Relaxed point defects in In2AlGaO6 (P-6m2)

Each is one defect in a periodic cell, named by the atoms that it adds and removes. Nearby atoms may have rearranged, and its site needn't be the most stable one. Unless it was free, the lattice is the bulk crystal's, which may come from another functional.

O in place of one Ga atom (Al9Ga8In18O55, charge -3), loosely relaxed in r2SCAN:
90
Lattice="9.8616 0 0 4.9308 8.5404 0 0 0 11.9581" pbc="T T T"
Al 6.585 1.914 0.006
Al 9.863 1.897 0.028
Al 11.504 4.74 0.01
Al 8.225 4.752 0.003
O 3.297 -0.001 0.078
O 8.208 2.87 0.067
O 13.144 5.711 0.061
O 6.585 1.84 1.847
O 3.333 2.001 1.791
O 5 4.753 1.812
O 8.203 4.797 1.836
O 6.545 7.495 1.804
O 9.941 7.589 1.828
O 9.875 1.9 1.867
O 11.484 4.701 1.876
O 13.167 7.66 1.87
In 3.312 0.024 2.739
In 8.237 2.842 2.842
In 3.301 5.697 2.81
In 4.946 2.848 2.89
In 9.861 5.711 2.936
In 6.588 5.689 2.998
In 11.539 8.539 3.021
In 0.091 0.003 3.086
In 1.664 2.873 3.216
O 1.805 0.929 3.769
O 4.926 0.956 3.962
O 8.256 0.981 4.049
O 6.601 3.736 3.969
O 9.744 3.846 3.97
O 3.416 3.877 3.961
O 4.873 6.549 3.959
O 11.538 6.618 3.999
O 8.239 6.7 3.963
O 5.697 8.33 5.626
O 11.513 3.064 5.694
O 6.523 0.02 5.915
Ga 4.875 0.952 5.946
O 6.639 5.622 5.873
Ga 8.222 6.673 5.945
Ga 8.075 1.055 6.003
O 4.935 2.853 5.971
O 8.222 2.906 6.027
Ga 3.272 3.798 5.976
Ga 6.571 3.785 5.99
Ga 9.904 3.812 5.992
O 3.317 5.703 6.037
O 9.873 5.71 5.965
Ga 5.01 6.581 5.958
Ga 11.523 6.652 5.975
O 8.398 8.436 6.249
O 14.33 8.439 6.463
O 11.5 6.689 7.948
O 5.016 1.024 7.986
O 8.049 1.027 8.021
O 3.269 3.774 7.959
O 6.553 3.825 7.981
O 9.892 3.805 7.968
O 5.021 6.537 7.965
O 8.184 6.51 7.968
O 1.57 1.061 8.051
In 3.244 0.015 8.656
In 9.849 0.021 8.882
In 3.296 5.699 8.923
In 4.922 2.858 9.044
In 8.216 2.875 9.011
In 9.868 5.703 9.002
In 6.545 0.023 9.136
In 1.638 2.829 9.12
In 6.585 5.698 9.144
O 3.335 1.877 10.114
O 9.777 1.908 10.141
O 6.585 1.955 10.146
O 8.266 4.721 10.122
O 4.871 4.75 10.111
O 11.53 4.788 10.1
O 6.599 7.631 10.079
O 9.792 7.601 10.069
O 13.194 7.572 10.07
O 0.005 0.004 11.948
Al 3.305 1.919 11.936
O 4.971 2.871 11.949
O 11.497 2.861 11.893
Al 4.948 4.748 11.946
O 6.585 5.679 11.856
Al 6.571 7.598 11.918
Al 9.861 7.595 11.92
O 11.518 8.532 11.877
O 9.874 5.701 11.953
Al 13.179 7.612 11.955

O in place of one Ga atom (Al9Ga8In18O55, charge -5), loosely relaxed in r2SCAN:
90
Lattice="9.8616 0 0 4.9308 8.5404 0 0 0 11.9581" pbc="T T T"
Al 3.262 1.944 0.045
Al 6.529 1.918 0.015
Al 4.9 4.783 0.008
Al 6.58 7.597 0.026
Al 9.827 7.633 0.038
O 4.931 2.91 0.114
O 9.837 5.713 0.095
O 14.77 8.534 0.143
O 9.78 2.052 1.743
O 6.57 1.863 1.846
O 3.206 1.979 1.835
O 8.13 4.681 1.785
O 11.564 4.765 1.837
O 13.04 7.571 1.846
O 4.887 4.856 1.854
O 6.648 7.522 1.86
O 9.836 7.687 1.867
In 9.84 0.047 2.655
In 9.852 5.705 2.72
In 4.864 2.857 2.788
In 8.212 2.861 2.956
In 11.513 2.914 3.043
In 6.55 5.66 2.969
In 6.482 0.045 3.053
In 13.124 5.78 3.115
In 7.998 8.443 3.616
O 1.39 1.05 3.761
O 8.273 0.951 3.896
O 9.822 3.869 3.931
O 8.293 6.364 3.925
O 4.798 1.074 4.027
O 6.499 3.698 3.951
O 3.381 3.865 3.974
O 11.378 6.666 3.981
O 4.954 6.76 3.963
O 7.04 7.913 5.554
O 6.726 0.237 5.838
O 1.722 2.949 5.819
Ga 5.394 7.014 5.839
Ga 8.306 1.047 5.921
O 8.234 2.891 5.911
O 6.568 5.498 5.945
O 13.019 5.83 5.899
O 9.579 7.769 5.918
Ga 5.015 0.985 6.047
Ga 6.539 3.712 5.987
Ga 9.956 3.676 5.969
Ga 3.218 3.963 5.98
Ga 8.209 6.56 6.019
Ga 11.296 6.796 5.96
O 4.872 2.875 6.095
O 9.834 5.461 6.249
O 9.644 0.044 6.417
O 5.01 6.565 7.941
O 4.891 0.972 8.008
O 9.849 3.638 8.042
O 6.606 3.782 8.015
O 3.244 3.885 7.983
O 8.139 6.655 8.023
O 11.501 6.771 7.953
O 1.776 1.02 8.131
O 8.052 1.084 8.064
In 9.867 0.059 8.653
In 9.856 5.667 8.774
In 4.893 2.892 8.941
In 13.156 5.779 8.952
In 3.255 0.004 9.136
In 6.541 0.038 9.119
In 1.655 2.842 9.106
In 6.553 5.708 9.096
In 8.192 2.85 9.173
O 9.828 1.814 10.135
O 4.889 4.739 10.119
O 8.267 4.801 10.105
O 11.458 4.838 10.067
O 9.838 7.548 10.126
O 13.2 7.636 10.083
O 6.439 1.939 10.156
O 3.367 1.991 10.179
O 6.495 7.598 10.158
O 3.266 0.041 11.906
O 6.56 0.013 11.902
Al 9.829 1.926 11.923
O 8.144 2.864 11.85
O 11.472 2.907 11.867
Al 8.181 4.754 11.933
Al 11.496 4.783 11.931
O 6.552 5.683 11.914
O 13.125 5.72 11.908
Al 13.125 7.596 11.939

O in place of one Ga atom (Al9Ga8In18O55, charge +2, atomic moments summing to 0.9 μB), loosely relaxed in r2SCAN:
90
Lattice="9.8616 0 0 4.9308 8.5404 0 0 0 11.9581" pbc="T T T"
Al 3.268 1.892 0.005
O 4.901 2.836 0.024
O 11.497 2.846 0.019
O 6.558 5.707 0.034
O 9.853 5.687 0.001
Al 6.566 7.596 0.003
O 14.767 8.526 0.034
O 13.063 7.525 1.842
O 3.227 1.838 1.906
O 6.557 1.884 1.876
O 9.857 1.888 1.868
O 4.899 4.742 1.874
O 8.213 4.736 1.873
O 11.506 4.765 1.856
O 6.579 7.617 1.879
O 9.864 7.572 1.859
In 14.684 8.482 2.761
In 4.912 2.837 2.935
In 11.48 2.88 2.859
In 6.559 5.679 2.925
In 9.861 5.674 2.94
In 8.248 8.485 2.909
In 11.481 8.53 2.947
In 8.203 2.845 2.954
In 13.13 5.667 2.984
O 4.88 0.927 4.029
O 8.233 0.931 3.989
O 3.237 3.729 4.015
O 9.9 3.747 4.018
O 6.553 3.791 3.999
O 8.206 6.636 4.008
O 11.487 6.641 4.02
O 4.932 6.672 3.998
O 1.454 0.812 4.098
O 1.22 0.804 5.502
O 0.065 0.063 5.879
Ga 8.199 1.022 5.95
O 8.223 2.881 5.943
O 3.312 5.689 5.932
Ga 4.969 6.582 5.946
O 8.444 8.439 5.918
O 6.627 0.012 5.971
Ga 5.023 0.993 6.021
O 4.95 2.862 5.971
Ga 3.299 3.785 5.984
Ga 6.579 3.797 5.97
Ga 9.879 3.786 6.005
O 6.6 5.676 5.973
O 9.883 5.662 5.976
Ga 8.255 6.567 5.98
Ga 11.516 6.637 5.973
O 11.518 2.929 6.194
O 8.261 0.956 7.902
O 6.582 3.794 7.939
O 11.513 6.643 7.925
O 4.927 6.702 7.884
O 8.218 6.703 7.93
O 4.921 0.954 7.953
O 3.321 3.825 7.962
O 9.822 3.806 7.98
O 1.682 0.946 8.064
In 6.587 0.003 8.986
In 9.843 0.006 9.041
In 4.94 2.86 9.028
In 8.208 2.856 9.043
In 11.506 2.888 9.012
In 6.572 5.702 8.968
In 9.861 5.702 9.01
In 13.153 5.708 9.013
In 8.258 8.539 9.112
O 3.285 1.92 10.1
O 6.57 1.889 10.085
O 9.863 1.894 10.097
O 4.952 4.768 10.085
O 8.192 4.776 10.092
O 11.501 4.757 10.083
O 6.554 7.578 10.093
O 9.892 7.58 10.089
O 13.143 7.599 10.074
Al 11.5 4.752 11.943
O 13.14 5.686 11.928
Al 13.114 7.57 11.934
O 8.214 8.533 11.937
O 11.495 8.539 11.95
Al 6.56 1.885 11.957
Al 9.851 1.901 11.952
O 8.207 2.843 11.956
Al 4.903 4.749 11.956
Al 8.217 4.75 11.955
Al 9.869 7.577 11.952

O in place of one Ga atom (Al9Ga8In18O55, charge -2, atomic moments summing to 0.9 μB), loosely relaxed in r2SCAN:
90
Lattice="9.8616 0 0 4.9308 8.5404 0 0 0 11.9581" pbc="T T T"
O 9.852 0.001 0.017
Al 9.852 1.921 0.02
O 4.954 2.863 0.009
Al 11.502 4.737 0.019
O 9.865 5.701 0.003
O 13.139 5.7 0.049
O 3.288 -0.001 0.059
O 8.193 2.869 0.072
O 6.568 1.844 1.849
O 9.878 1.947 1.847
O 3.28 1.965 1.834
O 4.976 4.774 1.837
O 8.183 4.803 1.838
O 6.558 7.489 1.798
O 9.909 7.603 1.842
O 11.49 4.694 1.884
O 13.117 7.623 1.856
In 0.018 0.01 2.842
In 3.283 0.015 2.818
In 8.215 2.861 2.84
In 4.932 2.848 2.876
In 3.291 5.69 2.866
In 9.854 5.706 2.906
In 6.579 0.005 3.029
In 6.577 5.699 3.015
In 11.502 2.852 3.253
O 1.658 0.855 3.796
O 4.908 0.965 3.985
O 8.257 0.994 4.006
O 6.581 3.754 3.983
O 3.412 3.86 3.976
O 9.725 3.854 3.974
O 11.52 6.618 4.003
O 4.898 6.651 4.002
O 8.235 6.691 3.984
O 11.494 3.042 5.681
O 6.596 0.012 5.9
O 1.102 0.176 5.865
O 6.593 5.663 5.885
Ga 4.935 0.959 5.964
Ga 8.153 1.041 5.973
O 4.939 2.857 5.985
O 8.219 2.897 6.039
Ga 3.257 3.755 5.989
Ga 6.569 3.795 5.977
Ga 9.894 3.819 5.987
O 9.853 5.708 5.983
O 13.128 5.667 6.032
Ga 4.93 6.51 5.967
Ga 11.492 6.643 5.974
Ga 8.218 6.684 5.957
O 14.55 8.389 6.035
O 8.455 8.444 6.26
O 4.968 6.61 7.943
O 11.494 6.686 7.945
O 8.201 0.946 7.95
O 5.068 1.028 7.979
O 3.267 3.765 7.96
O 6.557 3.828 7.964
O 9.902 3.798 7.965
O 8.168 6.516 7.968
O 1.574 1.019 8.109
In 3.287 0.014 8.695
In 13.141 5.69 8.939
In 0.019 0.01 9.035
In 4.931 2.856 9.046
In 8.224 2.856 8.965
In 9.856 5.698 9.014
In 6.578 0.015 9.101
In 1.644 2.83 9.127
In 6.572 5.69 9.12
O 3.349 1.869 10.111
O 6.611 1.94 10.118
O 9.769 1.916 10.148
O 8.252 4.707 10.11
O 4.873 4.751 10.101
O 11.519 4.787 10.101
O 6.597 7.597 10.099
O 9.801 7.606 10.06
O 13.176 7.564 10.088
Al 3.291 1.904 11.949
O 11.504 2.855 11.879
O 6.571 5.665 11.864
Al 6.583 7.577 11.925
Al 9.849 7.601 11.925
Al 13.144 7.593 11.95
O 11.503 8.535 11.883
Al 6.579 1.907 11.955
Al 4.935 4.749 11.953
Al 8.21 4.747 11.954

O in place of one Ga atom (Al9Ga8In18O55, charge -4, atomic moments summing to 0.9 μB), loosely relaxed in r2SCAN:
90
Lattice="9.8616 0 0 4.9308 8.5404 0 0 0 11.9581" pbc="T T T"
Al 3.274 1.937 0.034
Al 6.544 1.918 0.016
Al 4.907 4.773 0.007
Al 9.832 7.62 0.015
O 4.936 2.897 0.097
O 9.847 5.723 0.084
O 14.763 8.539 0.109
O 3.259 1.931 1.844
O 6.589 1.865 1.846
O 9.824 2.02 1.78
O 8.145 4.741 1.816
O 4.913 4.839 1.845
O 6.617 7.517 1.812
O 11.523 4.759 1.873
O 13.053 7.606 1.856
O 9.826 7.684 1.878
In 9.879 0.046 2.759
In 4.905 2.879 2.819
In 9.821 5.719 2.833
In 8.223 2.861 2.919
In 6.54 5.688 3.004
In 13.114 5.767 3.018
In 3.219 0.005 3.101
In 6.542 0.054 3.064
In 11.515 2.909 3.124
O 1.55 0.997 3.769
O 8.307 0.969 3.937
O 4.867 1.074 3.998
O 6.543 3.716 3.957
O 3.398 3.888 3.969
O 9.792 3.876 3.951
O 8.209 6.558 3.959
O 4.905 6.727 3.95
O 11.393 6.667 4.018
O 6.79 7.848 5.572
O 11.577 3.005 5.774
O 6.719 0.218 5.868
O 8.248 2.87 5.948
O 6.534 5.49 5.937
O 13.122 5.848 5.938
Ga 5.061 6.765 5.916
Ga 5.004 1.009 6.016
Ga 8.318 1.024 5.958
Ga 6.568 3.701 5.991
Ga 9.94 3.707 5.988
Ga 3.247 3.957 5.981
Ga 11.228 6.838 5.976
O 9.478 7.828 5.959
O 4.885 2.885 6.059
Ga 8.139 6.596 6.051
O 9.791 5.504 6.188
O 14.59 8.513 6.404
O 11.488 6.75 7.935
O 4.913 0.993 8.003
O 9.865 3.673 8.025
O 6.611 3.777 8.018
O 3.253 3.873 7.973
O 4.981 6.527 7.977
O 8.12 6.643 8.024
O 1.78 1.011 8.074
O 8.092 1.07 8.057
In 0.025 0.038 8.668
In 9.849 5.679 8.821
In 4.906 2.888 8.964
In 13.131 5.756 8.988
In 3.269 0.012 9.097
In 6.551 0.041 9.095
In 1.66 2.835 9.078
In 6.551 5.689 9.115
In 8.213 2.849 9.157
O 9.856 1.835 10.133
O 4.875 4.73 10.127
O 8.274 4.79 10.111
O 11.46 4.82 10.082
O 6.496 7.614 10.122
O 9.84 7.553 10.106
O 13.182 7.629 10.082
O 6.481 1.936 10.157
O 3.356 1.972 10.166
O 3.267 0.026 11.915
O 6.547 0.005 11.915
Al 9.85 1.92 11.94
O 8.17 2.874 11.894
O 11.496 2.902 11.904
Al 8.195 4.765 11.948
O 6.555 5.683 11.886
O 13.121 5.721 11.942
Al 6.553 7.599 11.942
Al 13.126 7.608 11.939
Al 11.491 4.775 11.954

O in place of one Al atom (Al8Ga9In18O55, charge +1, atomic moments summing to 1.7 μB), loosely relaxed in r2SCAN:
90
Lattice="9.8616 0 0 4.9308 8.5404 0 0 0 11.9581" pbc="T T T"
Al 3.405 1.847 0.012
Al 4.929 4.741 -0.001
Al 11.526 4.828 0.006
O 13.133 5.698 0.015
Al 6.668 7.514 0.011
Al 13.084 7.522 0.006
O 8.258 8.512 0.01
O 6.586 1.88 1.826
O 4.943 4.736 1.845
O 8.231 4.74 1.825
O 3.296 1.893 1.854
O 11.48 4.724 1.853
O 6.579 7.582 1.853
O 9.878 7.581 1.864
O 13.15 7.62 1.854
O 9.897 1.883 2.011
In 4.944 2.843 2.942
In 8.251 2.828 2.899
In 3.291 5.691 2.912
In 6.582 5.684 2.945
In 9.857 5.69 2.945
In 8.226 8.535 2.924
In 6.574 0.003 2.952
In 9.869 0.026 2.98
In 11.489 2.83 2.989
O 4.924 0.942 4.011
O 8.176 0.952 4.047
O 3.286 3.804 3.992
O 6.603 3.779 3.987
O 9.837 3.837 4.048
O 4.922 6.645 3.992
O 11.517 6.635 4.004
O 8.222 6.653 4.01
O 1.704 0.914 4.05
O 4.924 2.853 5.944
Ga 6.557 3.809 5.942
O 6.568 5.701 5.94
O 6.558 -0.001 6.011
O 9.859 0.004 5.983
Ga 8.205 0.949 5.974
Ga 1.636 0.956 5.988
Ga 4.922 0.958 5.977
O 11.503 2.851 5.978
Ga 3.284 3.799 5.966
Ga 9.858 3.813 5.972
O 9.856 5.717 6.016
O 13.148 5.696 5.996
Ga 4.928 6.647 5.965
Ga 11.503 6.647 5.969
Ga 8.206 6.65 5.976
O 3.277 0.009 6.068
O 8.2 2.86 6.075
O 3.283 3.79 7.948
O 6.485 3.849 7.926
O 9.877 3.8 7.945
O 4.934 6.646 7.949
O 8.225 0.937 7.951
O 1.568 0.993 8.002
O 4.917 0.983 7.955
O 8.177 6.64 7.957
O 11.51 6.642 7.959
In 8.134 2.897 8.829
In 3.27 0.01 8.97
In 6.556 0.002 9.005
In 11.502 2.881 9.014
In 3.287 5.691 8.99
In 9.848 5.707 8.999
In 14.762 8.525 9.014
In 4.907 2.853 9.052
In 6.554 5.71 9.058
O 3.24 1.884 10.108
O 6.585 1.885 10.06
O 9.67 2.018 10.131
O 8.231 4.738 10.06
O 11.491 4.738 10.099
O 4.903 4.755 10.107
O 6.555 7.639 10.11
O 9.837 7.6 10.069
O 13.151 7.602 10.1
O 9.384 2.26 11.627
Al 6.529 1.815 11.926
O 4.986 2.818 11.921
O 8.109 2.904 11.881
O 2.059 3.054 11.938
Al 8.255 4.819 11.924
O 6.619 5.659 11.916
O 9.873 5.723 11.931
Al 9.865 7.583 11.948
O 4.948 8.085 11.943
O 11.482 8.504 11.927

O in place of one Al atom (Al8Ga9In18O55, charge -1), loosely relaxed in r2SCAN:
90
Lattice="9.8616 0 0 4.9308 8.5404 0 0 0 11.9581" pbc="T T T"
O 3.286 5.69 0.064
O 8.237 8.527 0.066
O 6.575 1.886 1.839
O 8.227 4.747 1.839
O 3.312 1.918 1.863
O 4.961 4.724 1.854
O 11.464 4.732 1.865
O 6.564 7.56 1.862
O 9.89 7.571 1.867
O 13.14 7.63 1.863
O 9.885 1.882 2.04
In 3.283 0.001 2.848
In 13.146 5.694 2.849
In 8.251 2.827 2.91
In 0.01 0.018 2.965
In 6.583 0 2.958
In 1.634 2.828 2.96
In 4.932 2.842 2.957
In 6.577 5.695 2.952
In 9.864 5.686 2.961
O 4.911 0.928 4.011
O 3.281 3.825 4.003
O 6.608 3.779 3.993
O 4.904 6.635 4.003
O 11.532 6.629 4.012
O 8.223 6.672 4.011
O 1.721 0.907 4.059
O 8.175 0.957 4.066
O 9.835 3.828 4.066
O 4.924 2.859 5.919
Ga 6.559 3.808 5.941
O 6.563 5.7 5.925
O 0.009 0.003 5.96
O 6.57 0.004 5.968
Ga 8.221 0.937 6.008
Ga 1.622 0.965 6.044
Ga 4.929 0.956 5.956
O 1.649 2.844 5.964
Ga 3.279 3.791 5.991
Ga 9.876 3.804 6.008
O 3.3 5.689 6.048
O 9.858 5.701 5.964
Ga 8.213 6.646 5.956
Ga 11.505 6.646 5.953
Ga 4.932 6.656 5.992
O 3.262 0.018 6.126
O 8.205 2.858 6.095
O 4.971 0.992 7.902
O 6.487 3.846 7.911
O 8.204 6.588 7.902
O 11.467 6.664 7.888
O 8.264 0.903 7.977
O 3.267 3.751 7.975
O 9.924 3.783 7.973
O 4.957 6.689 7.976
O 1.508 1.03 8.093
In 8.158 2.882 8.778
In 3.284 0.002 8.861
In 13.133 5.702 8.895
In 6.553 0.001 8.999
In 9.85 5.711 9.004
In 4.922 2.85 9.064
In 6.565 5.7 9.056
In 1.68 2.88 9.321
In 4.919 8.494 9.33
O 3.387 1.767 10.062
O 6.602 1.897 10.058
O 8.227 4.719 10.057
O 4.894 4.765 10.092
O 11.495 4.888 10.057
O 13.015 7.525 10.058
O 6.736 7.567 10.062
O 9.827 7.611 10.056
O 9.601 2.056 10.175
O 9.303 2.258 11.657
O 2.015 3.041 11.734
O 4.943 8.12 11.727
Al 6.5 1.821 11.926
Al 3.334 1.903 11.947
O 4.975 2.837 11.921
O 8.061 2.934 11.909
Al 4.924 4.746 11.947
Al 8.241 4.845 11.925
Al 11.55 4.759 11.945
O 6.602 5.659 11.923
O 9.863 5.719 11.928
Al 6.589 7.546 11.946
Al 13.155 7.54 11.945
Al 9.856 7.592 11.929
O 11.481 8.521 11.932

O in place of one Al atom (Al8Ga9In18O55, charge -3), loosely relaxed in r2SCAN:
90
Lattice="9.8616 0 0 4.9308 8.5404 0 0 0 11.9581" pbc="T T T"
O 7.174 3.396 0.022
O 3.303 5.675 0.047
O 8.231 8.529 0.049
O 8.572 2.909 0.291
O 6.54 1.794 1.845
O 4.992 4.71 1.839
O 3.299 1.892 1.892
O 11.49 4.736 1.876
O 8.24 4.882 1.887
O 6.583 7.587 1.895
O 9.889 7.582 1.887
O 13.144 7.601 1.871
O 10.015 1.816 2.026
In 8.304 2.821 2.66
In 3.313 5.675 2.831
In 4.966 2.825 2.926
In 8.227 8.536 2.889
In 1.665 2.826 2.991
In 6.595 5.691 2.957
In 9.885 5.69 2.973
In 4.957 8.539 2.978
In 11.531 8.521 2.978
O 4.929 0.939 4.016
O 8.2 0.97 4.019
O 6.65 3.746 3.957
O 3.334 3.818 3.999
O 9.841 3.811 4.023
O 4.921 6.606 4.003
O 11.565 6.606 4.008
O 8.231 6.67 4.031
O 1.747 0.891 4.099
O 1.676 2.855 5.917
Ga 6.61 3.777 5.94
O 6.579 5.67 5.942
O 9.882 5.703 5.931
O 4.942 8.515 5.923
O 11.508 8.519 5.921
Ga 1.664 0.941 6.026
Ga 4.954 0.943 5.953
Ga 8.232 0.936 5.967
O 8.238 2.841 6.031
O 4.957 2.855 5.95
Ga 3.305 3.783 5.999
Ga 9.886 3.794 5.974
O 3.319 5.676 6.026
Ga 4.95 6.638 6.004
Ga 8.236 6.631 5.959
Ga 11.527 6.629 5.953
O 8.265 8.52 6.063
O 8.21 0.881 7.903
O 1.627 0.961 7.939
O 4.989 0.971 7.896
O 6.581 3.792 7.947
O 9.923 3.826 7.91
O 8.222 6.579 7.9
O 11.505 6.638 7.884
O 3.293 3.746 7.975
O 4.979 6.655 7.979
In 8.254 2.823 8.943
In 3.303 5.678 8.936
In 8.232 8.53 8.856
In 9.877 5.691 8.992
In 11.509 8.515 8.986
In 4.953 2.822 9.058
In 6.609 5.679 9.085
In 1.648 2.838 9.296
In 4.938 8.529 9.279
O 3.36 1.769 10.039
O 9.796 1.918 9.981
O 6.717 7.594 10.038
O 9.836 7.599 10.045
O 6.593 1.821 10.073
O 4.945 4.727 10.102
O 8.285 4.742 10.074
O 11.52 4.866 10.054
O 13.049 7.51 10.053
O 1.948 3.026 11.781
O 4.928 8.159 11.789
Al 6.4 1.81 11.93
O 4.83 2.781 11.927
Al 4.98 4.729 11.947
Al 11.546 4.746 11.949
O 9.891 5.739 11.949
O 6.601 5.793 11.918
Al 13.166 7.54 11.946
Al 9.852 7.583 11.936
O 11.471 8.487 11.937
Al 3.255 1.889 11.951
Al 8.238 4.835 11.954
Al 6.57 7.597 11.955

O in place of one Al atom (Al8Ga9In18O55, charge +2, atomic moments summing to 2.6 μB), loosely relaxed in r2SCAN:
90
Lattice="9.8616 0 0 4.9308 8.5404 0 0 0 11.9581" pbc="T T T"
Al 3.406 1.841 0.004
O 2.08 3.064 0.008
Al 11.52 4.831 0.002
O 13.125 5.704 0.034
Al 6.65 7.531 0.008
Al 13.085 7.524 0.001
O 8.252 8.512 0.027
O 6.587 1.882 1.822
O 4.943 4.722 1.844
O 8.228 4.749 1.832
O 3.289 1.898 1.857
O 11.461 4.714 1.857
O 6.555 7.594 1.857
O 9.88 7.574 1.867
O 13.162 7.63 1.856
O 9.889 1.865 1.954
In 6.575 -0.001 2.947
In 8.202 2.853 2.897
In 3.286 5.687 2.886
In 6.576 5.687 2.944
In 8.223 8.532 2.905
In 1.666 2.85 2.99
In 4.939 2.839 2.955
In 9.855 5.691 2.964
In 4.932 8.511 3.013
O 1.665 0.939 4.016
O 4.922 0.933 4.004
O 8.212 0.978 4.013
O 3.291 3.815 3.997
O 6.594 3.785 3.991
O 9.836 3.775 4.009
O 4.912 6.613 3.999
O 11.525 6.633 3.999
O 8.215 6.66 4.005
O 4.926 2.847 5.924
O 6.573 5.697 5.932
O 6.578 0.005 5.992
Ga 1.63 0.956 5.983
Ga 4.927 0.957 5.977
Ga 8.218 0.95 5.972
O 11.505 2.849 5.976
Ga 3.293 3.798 5.969
Ga 6.553 3.808 5.953
Ga 9.859 3.797 5.968
O 9.858 5.693 5.969
O 13.146 5.693 6.008
Ga 4.93 6.631 5.97
Ga 8.209 6.644 5.98
Ga 11.507 6.641 5.968
O 4.93 8.535 5.958
O 3.267 0.013 6.058
O 8.202 2.856 6.07
O 3.296 3.781 7.944
O 6.48 3.841 7.929
O 4.938 6.631 7.942
O 8.25 0.942 7.966
O 1.551 0.988 8.005
O 4.925 0.981 7.952
O 9.872 3.789 7.957
O 8.186 6.627 7.955
O 11.493 6.64 7.955
In 8.13 2.897 8.829
In 3.272 0.002 8.959
In 6.558 -0.001 9.009
In 11.516 2.88 8.983
In 9.845 5.703 9.029
In 13.142 5.684 8.975
In 4.903 8.489 8.999
In 4.91 2.846 9.073
In 6.554 5.7 9.064
O 3.227 1.876 10.104
O 6.606 1.887 10.07
O 8.22 4.721 10.075
O 11.49 4.72 10.101
O 4.893 4.756 10.11
O 6.553 7.639 10.107
O 9.834 7.607 10.073
O 13.151 7.591 10.095
O 9.652 2.024 10.255
O 9.493 2.497 11.622
Al 6.523 1.796 11.923
O 4.988 2.803 11.913
O 8.145 2.897 11.94
Al 8.239 4.844 11.932
O 6.606 5.676 11.924
O 9.867 5.727 11.925
O 4.934 8.148 11.943
O 11.482 8.495 11.931
Al 4.919 4.736 11.956
Al 9.861 7.582 11.95

O in place of one Al atom (Al8Ga9In18O55, charge -2, atomic moments summing to 0.9 μB), loosely relaxed in r2SCAN:
90
Lattice="9.8616 0 0 4.9308 8.5404 0 0 0 11.9581" pbc="T T T"
O 9.063 2.844 0.009
O 7.701 3.11 0.007
O 3.288 5.679 0.045
O 8.233 8.529 0.049
O 4.967 4.719 1.846
O 6.567 1.843 1.863
O 3.3 1.895 1.873
O 11.475 4.741 1.87
O 8.249 4.764 1.867
O 6.582 7.574 1.874
O 9.875 7.585 1.881
O 13.128 7.603 1.871
O 9.872 1.88 2.056
In 0.008 0 2.944
In 1.637 2.829 2.947
In 4.934 2.833 2.934
In 3.294 5.681 2.862
In 6.585 5.69 2.931
In 8.215 8.539 2.89
In 8.246 2.826 2.951
In 9.87 5.689 2.957
In 11.511 8.524 2.969
O 4.92 0.945 4.009
O 3.297 3.81 3.996
O 6.596 3.777 3.993
O 4.92 6.62 3.997
O 11.538 6.616 4.007
O 8.215 6.65 4.008
O 1.706 0.909 4.056
O 8.181 0.933 4.058
O 9.853 3.833 4.058
O 1.659 2.846 5.935
O 4.935 2.859 5.949
O 6.567 5.683 5.946
O 9.864 5.714 5.942
O 4.939 8.527 5.937
O 11.49 8.527 5.938
Ga 1.645 0.948 6.024
Ga 4.935 0.948 5.953
Ga 8.219 0.927 6
O 8.218 2.846 6.021
Ga 3.283 3.787 5.993
Ga 6.578 3.793 5.965
Ga 9.881 3.806 6
O 3.305 5.683 6.018
Ga 4.936 6.649 5.994
Ga 8.22 6.639 5.953
Ga 11.509 6.639 5.954
O 8.233 8.531 6.032
O 8.206 0.884 7.921
O 4.969 0.972 7.894
O 6.565 3.798 7.941
O 9.911 3.834 7.92
O 8.212 6.595 7.898
O 11.492 6.647 7.888
O 1.622 0.96 7.964
O 3.277 3.754 7.972
O 4.959 6.665 7.974
In 8.244 2.83 8.897
In 3.284 5.688 8.936
In 8.226 8.532 8.881
In 4.942 2.833 9.033
In 6.589 5.685 9.048
In 9.862 5.703 8.987
In 11.496 8.526 8.984
In 1.659 2.842 9.287
In 4.938 8.52 9.279
O 9.787 1.931 9.952
O 3.387 1.783 10.058
O 6.583 1.855 10.079
O 4.926 4.739 10.096
O 8.252 4.745 10.073
O 11.496 4.866 10.057
O 13.037 7.526 10.058
O 6.716 7.563 10.059
O 9.837 7.607 10.051
O 1.987 3.033 11.786
O 4.932 8.137 11.796
Al 6.427 1.782 11.942
Al 3.299 1.901 11.947
O 4.932 2.818 11.948
Al 4.936 4.745 11.944
Al 11.537 4.748 11.944
Al 8.258 4.87 11.942
O 6.606 5.701 11.942
O 9.88 5.757 11.949
Al 13.162 7.534 11.944
Al 6.574 7.565 11.948
Al 9.849 7.593 11.935
O 11.473 8.495 11.947
